Relaxed point defects in Cu2CdSn3S8 (P4332)

Each is one defect in a periodic cell, named by the atoms that it adds and removes. Nearby atoms may have rearranged, and its site needn't be the most stable one. Unless it was free, the lattice is the bulk crystal's, which may come from another functional.

One S vacancy (Cd4Cu8S31Sn12, charge +2), loosely relaxed in r2SCAN+rVV10:
55
Lattice="10.4748 0 0 0 10.4748 0 0 0 10.4748" pbc="T T T"
Cu 5.169 5.287 0.05
Cu 10.377 10.396 0.054
Sn 6.548 1.355 1.21
S 1.352 4.005 1.244
S 4.017 1.268 1.296
S 6.5 3.893 1.348
Cd 9.146 3.927 1.301
Sn 1.267 6.569 1.342
S 3.877 6.615 1.347
S 9.213 6.592 1.266
S 1.354 9.153 1.337
Sn 3.894 9.194 1.291
S 6.496 9.231 1.253
S 9.135 1.244 1.416
Cu 3.114 3.077 2.165
Cu 7.847 7.887 2.549
Sn 8.896 1.247 3.931
S 6.463 1.376 3.869
Sn 6.589 4.028 3.914
S 1.36 6.407 3.882
S 6.524 6.552 3.892
S 3.912 9.146 3.872
S 9.15 3.797 3.977
S 4.017 4.016 3.953
Sn 3.944 6.599 3.955
Cd 1.277 8.983 3.979
S 9.138 9.217 3.974
Cu 5.208 -0.001 5.237
Cu 10.471 5.15 5.316
S 3.799 1.339 6.426
S 9.26 1.249 6.479
S 6.491 3.848 6.475
S 3.861 6.494 6.49
Sn 9.128 9.078 6.538
S 1.349 3.79 6.574
Sn 3.95 3.932 6.57
Cd 6.529 6.517 6.579
S 9.211 6.559 6.592
S 1.255 9.208 6.585
S 6.583 9.208 6.589
Sn 1.327 1.206 6.872
Cu 7.955 2.582 7.761
Cu 2.61 7.809 7.867
Cd 4.013 1.336 9.119
S 3.874 3.99 9.092
S 9.233 3.973 9.112
Sn 6.506 9.149 9.132
S 9.11 9.109 9.122
S 6.662 1.254 9.162
Sn 1.317 3.953 9.195
S 1.255 6.537 9.207
Sn 9.117 6.508 9.172
S 6.583 6.591 9.231
S 3.968 9.141 9.2
S 1.258 1.367 9.287

One S vacancy (Cd4Cu8S31Sn12, charge -2), loosely relaxed in r2SCAN+rVV10:
55
Lattice="10.4748 0 0 0 10.4748 0 0 0 10.4748" pbc="T T T"
Cu 5.148 5.278 0.08
S 9.127 1.306 1.171
S 1.34 3.955 1.23
Sn 6.62 1.311 1.313
Cd 9.105 3.924 1.312
Sn 1.252 6.551 1.33
S 9.194 6.591 1.258
S 1.319 9.171 1.337
Sn 3.858 9.201 1.347
S 6.477 9.179 1.298
S 4.021 1.244 1.353
S 6.455 3.866 1.374
S 3.86 6.611 1.367
Cu 3.059 3.027 2.226
Cu 7.824 7.803 2.593
S 6.776 1.345 3.868
Sn 9.573 1.335 3.868
S 1.385 6.393 3.859
S 6.469 6.487 3.882
S 3.913 9.158 3.916
Sn 6.64 3.915 3.964
S 4.021 3.968 3.981
S 9.125 4.044 3.961
Sn 3.945 6.578 3.982
S 9.097 9.101 3.997
Cd 1.213 8.966 4.06
Cu 5.344 0.092 5.155
Cu 10.443 5.341 5.337
Sn 1.329 1.274 6.24
S 4.035 1.375 6.493
S 6.494 3.903 6.533
S 3.896 6.485 6.518
Sn 9.111 9.221 6.528
S 9.052 1.24 6.573
Sn 3.947 3.889 6.628
S 1.367 4.03 6.608
Cd 6.54 6.541 6.572
S 9.165 6.651 6.622
S 6.528 9.183 6.619
S 1.222 9.117 6.651
Cu 7.79 2.535 7.901
Cu 2.584 7.73 7.875
S 1.252 1.337 8.963
Cd 3.86 1.264 9.128
Sn 1.258 3.845 9.137
S 9.163 3.985 9.104
S 9.08 9.108 9.143
S 3.849 3.968 9.153
S 1.27 6.486 9.242
Sn 9.12 6.523 9.162
S 3.932 9.074 9.25
Sn 6.473 9.149 9.158
S 6.5 1.229 9.257
S 6.564 6.584 9.265
Cu 10.471 10.471 10.373

One S vacancy (Cd4Cu8S31Sn12, charge +1, atomic moments summing to 0.7 μB), loosely relaxed in r2SCAN+rVV10:
55
Lattice="10.4748 0 0 0 10.4748 0 0 0 10.4748" pbc="T T T"
Cu 10.376 10.389 0.002
Cu 5.154 5.272 0.053
S 1.337 4.001 1.244
S 9.21 6.6 1.249
S 4.033 1.261 1.333
Sn 6.579 1.33 1.275
S 9.121 1.268 1.293
Cd 9.111 3.936 1.305
Sn 1.265 6.567 1.34
S 3.868 6.612 1.343
S 1.334 9.156 1.323
Sn 3.88 9.195 1.304
S 6.484 9.206 1.255
S 6.468 3.875 1.357
Cu 3.092 3.07 2.168
Cu 7.827 7.843 2.549
S 6.692 1.344 3.895
Sn 9.283 1.284 3.875
Sn 6.61 3.966 3.932
S 1.385 6.405 3.88
S 6.507 6.52 3.889
S 3.906 9.158 3.88
S 9.131 3.935 3.959
S 4.02 3.993 3.954
Sn 3.955 6.596 3.954
Cd 1.237 8.986 3.974
S 9.109 9.137 3.971
Cu 5.25 0.048 5.194
Cu 10.457 5.207 5.331
S 3.781 1.331 6.405
S 6.48 3.835 6.499
S 3.848 6.483 6.491
Sn 9.091 9.12 6.502
S 9.23 1.254 6.582
S 1.328 3.803 6.57
Sn 3.938 3.91 6.56
Cd 6.516 6.507 6.573
S 9.19 6.589 6.601
S 1.24 9.203 6.582
S 6.549 9.201 6.594
Sn 1.277 1.202 6.861
Cu 7.923 2.594 7.834
Cu 2.606 7.811 7.861
Cd 4.003 1.339 9.126
S 3.861 3.992 9.085
S 9.229 3.992 9.12
Sn 6.492 9.15 9.133
S 9.094 9.104 9.103
S 6.618 1.248 9.2
Sn 1.307 3.954 9.193
S 1.252 6.538 9.203
Sn 9.111 6.524 9.162
S 6.57 6.585 9.23
S 3.952 9.138 9.207
S 1.292 1.372 9.285

One S vacancy (Cd4Cu8S31Sn12, charge -1, atomic moments summing to 0.8 μB), loosely relaxed in r2SCAN+rVV10:
55
Lattice="10.4748 0 0 0 10.4748 0 0 0 10.4748" pbc="T T T"
Cu 5.153 5.26 0.07
S 1.338 3.965 1.229
S 4.026 1.244 1.345
Sn 6.613 1.308 1.323
S 9.147 1.281 1.253
Cd 9.107 3.922 1.315
Sn 1.262 6.554 1.322
S 9.205 6.595 1.261
S 1.327 9.164 1.328
Sn 3.866 9.196 1.336
S 6.479 9.183 1.292
S 6.463 3.862 1.376
S 3.868 6.604 1.359
Cu 3.066 3.032 2.205
Cu 7.837 7.825 2.59
S 6.784 1.348 3.882
Sn 9.599 1.342 3.9
S 1.393 6.391 3.855
S 6.492 6.492 3.889
S 3.913 9.16 3.906
Sn 6.63 3.918 3.962
S 4.019 3.975 3.967
S 9.132 4 3.968
Sn 3.96 6.582 3.97
Cd 1.218 8.963 4.029
S 9.101 9.145 3.993
Cu 5.318 0.104 5.164
Cu 10.45 5.307 5.334
Sn 1.264 1.272 6.364
S 3.924 1.359 6.449
S 6.483 3.879 6.529
S 3.875 6.489 6.508
Sn 9.097 9.192 6.522
S 9.075 1.246 6.589
Sn 3.943 3.9 6.603
S 1.355 3.972 6.595
Cd 6.528 6.534 6.572
S 9.167 6.633 6.62
S 1.219 9.152 6.623
S 6.525 9.195 6.615
Cu 7.819 2.559 7.891
Cu 2.573 7.758 7.868
S 1.256 1.344 9.005
Cd 3.889 1.268 9.121
S 3.85 3.964 9.128
S 9.181 3.987 9.115
S 9.078 9.109 9.134
Sn 1.269 3.863 9.154
S 1.251 6.497 9.224
Sn 9.111 6.524 9.167
S 3.937 9.082 9.238
Sn 6.477 9.153 9.157
S 6.535 1.238 9.257
S 6.563 6.584 9.255
Cu 10.447 10.465 10.392

One Cu vacancy (Cd4Cu7S32Sn12, charge -1), loosely relaxed in r2SCAN+rVV10:
55
Lattice="10.4748 0 0 0 10.4748 0 0 0 10.4748" pbc="T T T"
Cu 5.208 5.278 0.047
S 1.37 9.101 1.244
Sn 6.581 1.339 1.284
Cd 9.186 3.868 1.283
S 1.375 3.994 1.25
Sn 1.296 6.577 1.343
S 9.223 6.572 1.273
Sn 3.868 9.177 1.315
S 6.481 9.205 1.267
S 9.104 1.215 1.372
S 3.989 1.25 1.375
S 6.5 3.879 1.362
S 3.91 6.569 1.368
Cu 2.671 2.638 2.632
Cu 7.843 7.87 2.559
Sn 9.185 1.309 3.866
S 6.578 1.368 3.894
Sn 6.583 3.966 3.924
S 1.354 6.495 3.884
S 6.5 6.5 3.881
S 3.987 9.116 3.893
Cd 1.295 9.183 3.885
S 1.255 1.378 3.985
S 9.114 3.887 3.974
S 3.983 3.976 3.976
Sn 3.925 6.582 3.966
S 9.101 9.21 3.99
Cu 5.256 0.049 5.224
Cu 0.013 5.226 5.279
S 9.208 1.271 6.484
S 3.886 1.36 6.49
S 6.506 3.877 6.498
S 3.884 6.504 6.504
Sn 9.166 9.139 6.538
Sn 1.343 1.293 6.571
S 1.363 3.906 6.571
Sn 3.969 3.926 6.58
Cd 6.555 6.551 6.552
S 9.221 6.597 6.586
S 1.267 9.22 6.576
S 6.585 9.222 6.593
Cu 7.906 2.561 7.815
Cu 2.601 7.814 7.872
S 1.222 1.39 9.09
S 3.894 3.995 9.112
S 9.219 3.999 9.092
S 9.099 9.118 9.11
Sn 6.537 9.168 9.132
Cd 3.868 1.303 9.181
S 6.566 1.266 9.212
Sn 1.319 3.88 9.176
S 1.265 6.485 9.2
Sn 9.13 6.546 9.169
S 6.59 6.59 9.219
S 3.997 9.109 9.211

One Cd vacancy (Cd3Cu8S32Sn12, charge -2), loosely relaxed in r2SCAN+rVV10:
55
Lattice="10.4748 0 0 0 10.4748 0 0 0 10.4748" pbc="T T T"
Cu 5.22 5.331 0.096
S 9.198 6.601 1.222
S 6.484 9.219 1.214
S 3.967 1.267 1.347
Sn 6.545 1.349 1.268
S 1.358 3.971 1.267
Cd 9.141 3.952 1.305
S 1.342 9.13 1.251
Sn 3.895 9.191 1.307
S 9.121 1.268 1.351
S 6.491 3.889 1.4
Sn 1.265 6.551 1.352
S 3.875 6.603 1.392
Cu 7.787 7.849 2.522
Cu 2.706 2.662 2.651
Sn 9.194 1.314 3.901
S 6.607 1.403 3.873
S 1.393 6.496 3.889
S 6.531 6.542 3.93
Cd 1.311 9.149 3.943
S 3.986 9.174 3.88
S 9.108 9.214 3.92
S 1.273 1.363 3.963
S 9.165 3.888 3.986
S 4.014 4.013 4.007
Sn 6.631 4.056 4.023
Sn 4.019 6.635 4.053
Cu 5.312 0.1 5.252
Cu 0.066 5.238 5.332
S 9.216 1.223 6.49
Sn 1.353 1.269 6.545
S 3.895 1.395 6.491
S 6.539 3.935 6.537
S 3.923 6.538 6.54
Sn 9.069 9.036 6.461
S 6.557 9.156 6.547
S 1.397 3.872 6.61
Sn 4.052 4.024 6.63
S 9.164 6.547 6.554
S 1.222 9.205 6.596
Cu 7.861 2.52 7.758
Cu 2.547 7.76 7.853
Sn 6.463 9.067 9.033
S 1.258 1.348 9.123
Cd 3.948 1.311 9.138
S 9.213 3.928 9.101
Sn 9.035 6.465 9.067
S 9.08 9.084 9.082
S 6.597 1.217 9.202
Sn 1.309 3.895 9.194
S 3.878 3.988 9.169
S 1.217 6.48 9.221
S 6.55 6.554 9.16
S 3.924 9.103 9.207
Cu 10.381 10.44 10.428

One Cd vacancy (Cd3Cu8S32Sn12, charge -1, atomic moments summing to 0.8 μB), relaxed in r2SCAN+rVV10:
55
Lattice="10.4748 0 0 0 10.4748 0 0 0 10.4748" pbc="T T T"
Cu 5.232 5.326 0.093
S 9.19 6.599 1.221
S 6.478 9.211 1.214
Sn 6.545 1.347 1.27
S 9.116 1.263 1.344
Cd 9.15 3.944 1.3
S 1.36 3.974 1.27
Sn 1.264 6.55 1.349
S 1.338 9.125 1.25
Sn 3.885 9.199 1.313
S 3.973 1.272 1.354
S 6.497 3.892 1.4
S 3.884 6.607 1.393
Cu 7.779 7.844 2.522
Cu 2.712 2.671 2.655
Sn 9.205 1.311 3.891
S 6.611 1.405 3.877
S 1.392 6.496 3.885
Cd 1.313 9.153 3.939
S 3.99 9.17 3.885
S 9.109 9.213 3.922
S 1.279 1.367 3.966
S 9.167 3.888 3.981
S 4.022 4.014 4.012
Sn 6.632 4.061 4.03
S 6.538 6.558 3.953
Sn 4.012 6.633 4.06
Cu 5.321 0.102 5.261
Cu 0.063 5.234 5.327
S 9.207 1.225 6.483
Sn 1.35 1.27 6.544
S 3.898 1.395 6.495
S 6.549 3.96 6.549
S 9.161 6.542 6.544
Sn 9.075 9.034 6.463
S 6.553 9.129 6.53
S 1.399 3.872 6.61
Sn 4.055 4.028 6.631
S 3.926 6.544 6.553
S 1.224 9.208 6.595
Cu 7.848 2.52 7.758
Cu 2.551 7.769 7.856
Sn 6.463 9.068 9.024
S 1.254 1.346 9.119
Cd 3.939 1.311 9.148
S 9.208 3.926 9.097
S 6.538 6.546 9.139
Sn 9.036 6.463 9.058
S 9.07 9.078 9.08
S 6.593 1.216 9.202
Sn 1.304 3.891 9.198
S 3.874 3.989 9.171
S 1.217 6.479 9.221
S 3.928 9.103 9.21
Cu 10.376 10.432 10.421

One Sn vacancy (Cd4Cu8S32Sn11, charge -4), relaxed in r2SCAN+rVV10:
55
Lattice="10.4748 0 0 0 10.4748 0 0 0 10.4748" pbc="T T T"
Cu 5.336 5.269 0.002
Cd 9.396 3.768 1.094
S 1.481 3.893 1.206
Sn 1.349 6.35 1.205
S 9.251 6.529 1.231
S 9.13 1.138 1.346
Sn 6.55 1.342 1.276
S 3.976 6.593 1.341
S 1.367 9.032 1.279
Sn 3.877 9.195 1.298
S 6.502 9.205 1.264
S 6.577 3.87 1.369
S 3.97 1.271 1.479
Cu 7.889 7.836 2.517
Cu 2.573 2.732 2.779
S 1.372 6.516 3.819
Sn 9.223 1.319 3.897
S 6.599 1.356 3.886
S 9.132 3.873 3.888
Sn 6.591 3.97 3.919
S 6.512 6.515 3.873
S 4.002 9.115 3.881
Cd 1.314 9.165 3.927
S 3.994 3.99 4.03
Sn 3.913 6.568 3.965
S 9.1 9.213 3.975
S 1.258 1.338 4.058
Cu 0.11 5.135 5.167
Cu 5.214 0.101 5.254
S 9.127 1.275 6.503
S 6.442 3.897 6.453
S 3.856 6.601 6.508
S 9.244 6.586 6.491
Sn 9.183 9.125 6.524
S 3.852 1.384 6.565
S 1.328 3.932 6.636
Cd 6.551 6.531 6.562
S 6.585 9.218 6.58
S 1.251 9.277 6.578
Sn 1.281 1.419 6.739
Sn 3.834 3.999 6.729
Cu 7.765 2.612 7.819
Cu 2.51 7.923 7.957
S 9.137 3.928 9.024
Sn 9.261 6.364 9.091
S 9.107 9.063 9.103
Sn 6.507 9.173 9.122
S 6.521 1.246 9.222
S 1.144 1.411 9.194
S 3.957 4.07 9.163
S 1.294 6.457 9.166
S 6.654 6.641 9.194
S 3.963 9.203 9.217
Cd 3.703 1.524 9.324
Cu 0.054 10.315 10.358

One Sn vacancy (Cd4Cu8S32Sn11, charge -3, atomic moments summing to 0.8 μB), relaxed in r2SCAN+rVV10:
55
Lattice="10.4748 0 0 0 10.4748 0 0 0 10.4748" pbc="T T T"
Cu 5.33 5.275 0.007
Cd 9.387 3.772 1.115
S 1.489 3.906 1.183
Sn 1.34 6.372 1.206
S 9.247 6.521 1.229
S 9.129 1.143 1.344
Sn 6.55 1.335 1.281
S 3.968 6.596 1.346
S 1.359 9.047 1.278
Sn 3.875 9.199 1.307
S 6.497 9.204 1.261
S 6.577 3.864 1.363
S 3.971 1.272 1.472
Cu 7.887 7.837 2.515
Cu 2.564 2.743 2.758
S 1.377 6.508 3.822
Sn 9.225 1.306 3.893
S 6.603 1.36 3.888
S 9.142 3.865 3.896
Sn 6.595 3.971 3.918
S 6.512 6.51 3.867
S 3.998 9.116 3.885
Cd 1.311 9.158 3.933
S 1.265 1.337 4.043
S 3.996 3.985 4.034
Sn 3.919 6.568 3.968
S 9.101 9.206 3.979
Cu 0.108 5.132 5.178
Cu 5.214 0.105 5.254
S 9.13 1.272 6.497
S 6.455 3.905 6.462
Cd 6.549 6.548 6.546
S 3.859 6.597 6.51
S 9.24 6.581 6.498
Sn 9.181 9.124 6.528
S 3.853 1.391 6.57
S 1.336 3.931 6.645
S 6.587 9.225 6.583
S 1.248 9.272 6.583
Sn 1.286 1.41 6.716
Sn 3.844 4.004 6.728
Cu 7.766 2.61 7.813
Cu 2.513 7.913 7.961
S 9.148 3.904 9.026
Sn 9.257 6.366 9.092
S 9.105 9.059 9.109
Sn 6.504 9.171 9.123
S 6.522 1.251 9.227
S 1.134 1.444 9.183
S 3.945 4.067 9.186
S 1.288 6.444 9.161
S 6.645 6.629 9.187
S 3.957 9.198 9.223
Cd 3.713 1.507 9.318
Cu 0.071 10.337 10.344

One interstitial S atom (Cd4Cu8S33Sn12, charge -2), loosely relaxed in r2SCAN+rVV10:
57
Lattice="10.4748 0 0 0 10.4748 0 0 0 10.4748" pbc="T T T"
Cu 0.074 10.471 0.042
Cu 5.298 5.393 0.098
S 6.57 3.938 1.331
S 9.202 6.622 1.301
S 1.396 9.139 1.3
Sn 3.921 9.247 1.302
S 6.509 9.2 1.307
S 4.019 1.297 1.357
Sn 6.642 1.337 1.356
S 1.477 3.965 1.431
Sn 1.304 6.563 1.375
S 3.93 6.653 1.35
S 9.248 1.233 1.467
Cd 9.268 4.044 1.565
Cu 7.839 7.887 2.628
Cu 2.713 2.533 2.705
S 3.928 4.024 3.927
Sn 6.521 3.996 3.873
S 6.505 6.538 3.906
S 1.355 6.555 3.937
S 4.002 9.187 3.888
Sn 9.253 1.349 3.962
S 6.643 1.394 3.954
Sn 3.928 6.657 3.959
Cd 1.335 9.215 3.969
S 9.129 9.259 3.974
S 1.299 1.385 4.057
S 9.098 3.929 4.127
Cu 5.279 0.084 5.228
Cu 0.089 5.306 5.346
S 6.331 3.927 6.392
S 9.196 1.266 6.543
S 3.931 1.399 6.496
Sn 3.83 3.987 6.524
S 3.847 6.56 6.51
S 9.202 6.725 6.513
Sn 9.159 9.194 6.492
Cd 6.521 6.596 6.585
S 1.273 9.195 6.638
S 6.579 9.249 6.609
Sn 1.397 1.257 6.671
S 1.293 3.919 6.722
Cu 7.488 2.343 7.425
Cu 2.589 7.825 7.936
S 8.616 4.307 8.293
Cd 4.127 1.357 9.14
S 4.006 4.044 9.113
S 9.174 9.223 9.134
S 1.552 1.225 9.242
S 6.683 1.275 9.228
S 1.308 6.425 9.217
S 6.596 6.721 9.233
Sn 9.181 6.657 9.172
S 4.005 9.134 9.223
Sn 6.532 9.216 9.161
Sn 1.527 3.808 9.397
S 9.575 3.191 9.617

One interstitial S atom (Cd4Cu8S33Sn12, charge -1, atomic moments summing to 0.7 μB), loosely relaxed in r2SCAN+rVV10:
57
Lattice="10.4748 0 0 0 10.4748 0 0 0 10.4748" pbc="T T T"
Cu 0.06 10.461 0.023
Cu 5.28 5.374 0.096
Sn 6.639 1.348 1.344
S 6.573 3.925 1.339
S 9.216 6.63 1.276
S 1.399 9.139 1.298
S 6.524 9.228 1.291
Sn 3.931 9.256 1.309
S 4.035 1.311 1.366
S 1.498 3.986 1.428
Sn 1.315 6.572 1.373
S 3.932 6.651 1.365
S 9.222 1.217 1.458
Cd 9.283 4.049 1.572
Cu 7.84 7.894 2.608
Cu 2.724 2.552 2.719
S 6.627 1.406 3.926
S 3.942 4.03 3.943
Sn 6.529 4.006 3.883
S 1.363 6.549 3.927
S 6.505 6.543 3.898
S 4.003 9.179 3.889
Sn 9.237 1.341 3.956
Sn 3.932 6.651 3.974
Cd 1.329 9.209 3.971
S 9.12 9.255 3.977
S 1.29 1.387 4.06
S 9.102 3.923 4.128
Cu 5.279 0.091 5.219
Cu 0.089 5.292 5.347
S 6.346 3.928 6.4
S 9.207 1.272 6.54
S 3.922 1.406 6.488
Sn 3.844 3.991 6.531
S 3.846 6.558 6.522
S 9.209 6.721 6.523
Sn 9.163 9.192 6.49
Cd 6.524 6.601 6.576
S 1.272 9.209 6.637
S 6.584 9.262 6.614
Sn 1.401 1.258 6.651
S 1.302 3.898 6.731
Cu 7.508 2.356 7.455
Cu 2.576 7.818 7.945
S 8.651 4.323 8.302
Cd 4.111 1.346 9.137
S 4.001 4.039 9.113
S 9.155 9.211 9.13
S 1.54 1.219 9.207
S 6.672 1.263 9.238
S 1.276 6.416 9.231
S 6.596 6.713 9.237
Sn 9.168 6.664 9.167
S 3.991 9.126 9.231
Sn 6.511 9.207 9.157
Sn 1.528 3.794 9.401
S 9.575 3.184 9.63

One interstitial Cu atom (Cd4Cu9S32Sn12, charge +1), relaxed in r2SCAN+rVV10:
57
Lattice="10.4748 0 0 0 10.4748 0 0 0 10.4748" pbc="T T T"
Cu 3.924 3.882 1.246
S 1.529 3.977 1.247
S 6.506 9.199 1.24
Sn 6.566 1.3 1.267
S 9.124 1.286 1.348
Cd 9.18 3.918 1.306
Sn 1.267 6.573 1.332
S 3.885 6.607 1.346
S 9.208 6.554 1.255
S 1.339 9.124 1.254
Sn 3.884 9.191 1.296
S 3.978 1.254 1.357
S 6.333 3.863 1.362
Cu 7.84 7.859 2.546
Cu 2.693 2.468 2.82
S 6.489 6.486 3.842
Sn 9.173 1.287 3.902
S 6.584 1.353 3.871
S 9.113 3.869 3.932
S 1.362 6.469 3.866
Cd 1.289 9.12 3.938
S 3.968 9.127 3.874
S 1.232 1.297 4.007
S 3.977 3.974 3.991
Sn 6.583 3.953 3.953
Sn 3.925 6.609 3.988
S 9.099 9.199 3.966
Cu 5.256 0.038 5.213
Cu 0.013 5.198 5.267
S 3.881 1.349 6.476
S 9.218 1.252 6.497
S 6.521 3.873 6.504
S 3.885 6.492 6.51
Cd 6.565 6.559 6.491
Sn 9.168 9.121 6.508
Sn 1.342 1.252 6.565
S 1.354 3.866 6.584
Sn 3.976 3.918 6.577
S 9.23 6.579 6.577
S 1.261 9.197 6.606
S 6.602 9.223 6.579
Cu 7.929 2.561 7.811
Cu 2.601 7.8 7.871
Cd 3.938 1.265 9.118
S 1.273 1.357 9.127
S 3.881 3.975 9.123
S 9.215 3.972 9.147
Sn 9.157 6.524 9.14
S 6.628 6.63 9.144
S 9.117 9.119 9.114
Sn 6.522 9.185 9.108
S 6.602 1.269 9.208
Sn 1.296 3.888 9.159
S 1.267 6.488 9.205
S 3.986 9.096 9.203
Cu 5.218 5.465 10.386
Cu 10.416 10.466 10.446

One interstitial Cd atom (Cd5Cu8S32Sn12, charge +2), loosely relaxed in r2SCAN+rVV10:
57
Lattice="10.4748 0 0 0 10.4748 0 0 0 10.4748" pbc="T T T"
S 1.323 3.964 1.241
Cu 6.249 6.203 1.239
S 9.184 6.583 1.242
S 1.318 9.082 1.247
S 9.076 1.227 1.345
S 3.914 1.27 1.332
Sn 6.505 1.345 1.278
Cd 9.121 3.883 1.327
S 6.443 9.25 1.278
S 6.44 3.873 1.415
Sn 1.2 6.515 1.394
S 3.86 6.613 1.418
Sn 3.834 9.234 1.397
Cu 7.817 7.897 2.523
Cu 2.605 2.631 2.633
S 6.428 6.447 3.73
S 6.554 1.313 3.896
Sn 9.162 1.275 3.879
Sn 6.554 3.869 3.947
S 1.303 6.452 3.921
Cd 1.25 9.14 3.897
S 3.93 9.078 3.934
S 1.22 1.328 3.961
S 9.077 3.844 3.991
S 3.928 3.945 3.972
Sn 3.845 6.545 4.01
S 9.069 9.176 3.968
Cu 5.24 10.458 5.233
Cu 10.447 5.142 5.299
Cd 6.554 6.522 6.45
Sn 1.277 1.238 6.519
S 9.154 1.221 6.485
S 3.835 1.267 6.499
Sn 3.888 3.802 6.527
S 6.438 3.895 6.508
S 3.866 6.441 6.521
Sn 9.107 9.106 6.493
S 1.189 9.183 6.546
S 1.303 3.83 6.599
S 9.167 6.544 6.584
S 6.538 9.128 6.626
Cu 7.856 2.554 7.772
Cu 2.482 7.815 7.778
Cd 3.859 1.176 9.148
S 1.213 1.279 9.103
S 3.796 3.843 9.077
S 9.143 3.952 9.114
Sn 9.164 6.486 9.13
S 9.115 9.087 9.099
S 6.531 1.257 9.196
Sn 1.211 3.791 9.187
S 1.247 6.45 9.194
S 3.965 9.005 9.239
Sn 6.556 9.202 9.159
Cd 4.11 6.295 9.321
S 6.632 6.632 9.448
Cu 10.383 10.417 10.465

One interstitial Sn atom (Cd4Cu8S32Sn13, charge +4), loosely relaxed in r2SCAN+rVV10:
57
Lattice="10.4748 0 0 0 10.4748 0 0 0 10.4748" pbc="T T T"
Cu 5.194 5.298 0.033
Sn 6.436 1.434 1.248
S 1.308 3.919 1.236
S 1.332 9.081 1.216
S 6.52 9.239 1.22
S 9.137 1.209 1.329
S 6.524 3.932 1.347
Cd 9.157 3.929 1.298
Sn 1.377 6.426 1.326
S 9.191 6.651 1.281
S 3.921 1.258 1.356
S 3.908 6.605 1.364
Sn 3.941 9.203 1.356
Sn 9.276 9.167 1.42
Cu 2.623 2.633 2.636
Cu 7.522 7.884 2.792
S 6.612 1.359 3.828
S 1.31 6.547 3.837
S 1.219 1.314 3.929
Sn 6.523 3.933 3.94
S 9.09 3.94 3.926
S 4.029 9.113 3.881
Sn 9.183 1.432 3.993
S 3.944 3.972 3.966
S 6.404 6.448 3.973
Sn 3.867 6.554 4.004
Cd 1.429 9.168 4.045
S 9.076 9.247 3.955
Cu 5.296 0.078 5.202
Cu 0.017 5.227 5.241
Sn 1.385 1.304 6.486
S 9.218 1.253 6.525
S 3.901 1.361 6.458
S 6.496 3.852 6.486
S 3.839 6.499 6.521
S 9.21 6.6 6.539
S 6.632 9.21 6.527
S 1.35 3.887 6.563
Sn 3.959 3.93 6.573
Cd 6.501 6.51 6.589
Sn 9.209 9.128 6.565
S 1.259 9.219 6.646
Cu 7.884 2.554 7.814
Cu 2.585 7.785 7.916
S 1.355 1.414 9.022
Sn 6.399 9.164 9.014
Cd 3.971 1.35 9.12
Sn 1.32 3.93 9.143
S 9.2 3.928 9.14
S 3.867 4.009 9.11
Sn 9.101 6.427 9.054
S 9.077 9.094 9.142
S 6.598 1.23 9.214
S 1.207 6.503 9.229
S 6.594 6.623 9.215
S 3.912 9.125 9.252
Cu 0.17 10.455 10.14

One interstitial Sn atom (Cd4Cu8S32Sn13, charge +2), loosely relaxed in r2SCAN+rVV10:
57
Lattice="10.4748 0 0 0 10.4748 0 0 0 10.4748" pbc="T T T"
Cu 5.173 5.28 0.057
Sn 6.562 1.368 1.236
S 9.207 6.608 1.246
S 1.335 9.108 1.226
S 6.517 9.224 1.232
S 9.109 1.222 1.327
Sn 1.343 1.309 1.274
S 1.411 3.991 1.255
Cd 9.12 3.985 1.296
Sn 3.976 9.129 1.314
S 4.006 1.284 1.406
S 6.489 3.893 1.359
Sn 1.262 6.548 1.361
S 3.882 6.585 1.372
Cu 7.841 7.883 2.548
Cu 2.814 2.831 2.837
S 6.593 1.378 3.862
S 9.17 3.857 3.939
Sn 6.651 3.999 3.94
S 1.379 6.462 3.883
S 6.533 6.533 3.872
S 3.957 9.157 3.867
S 9.151 9.222 3.926
Sn 9.141 1.302 3.951
S 1.297 1.381 3.974
Sn 3.966 6.629 3.997
Cd 1.314 9.085 3.995
S 4.093 4.063 4.058
Cu 5.265 0.064 5.202
Cu 0.026 5.209 5.285
Sn 1.389 1.249 6.531
S 9.244 1.238 6.495
S 3.91 1.371 6.48
S 6.555 3.873 6.511
S 3.9 6.519 6.531
Cd 6.566 6.541 6.535
Sn 9.146 9.093 6.453
S 6.575 9.211 6.55
S 1.386 3.867 6.554
Sn 4.022 3.953 6.619
S 9.223 6.563 6.574
S 1.26 9.203 6.626
Cu 7.945 2.553 7.785
Cu 2.603 7.801 7.883
S 9.017 9.027 9.017
Cd 4.003 1.323 9.102
S 1.217 1.356 9.09
S 9.243 3.939 9.123
Sn 1.312 3.978 9.097
S 3.86 3.958 9.146
Sn 9.086 6.466 9.141
Sn 6.457 9.138 9.081
S 6.628 1.249 9.184
S 1.245 6.525 9.217
S 6.55 6.569 9.203
S 3.935 9.155 9.231
Cu 10.214 10.28 10.296
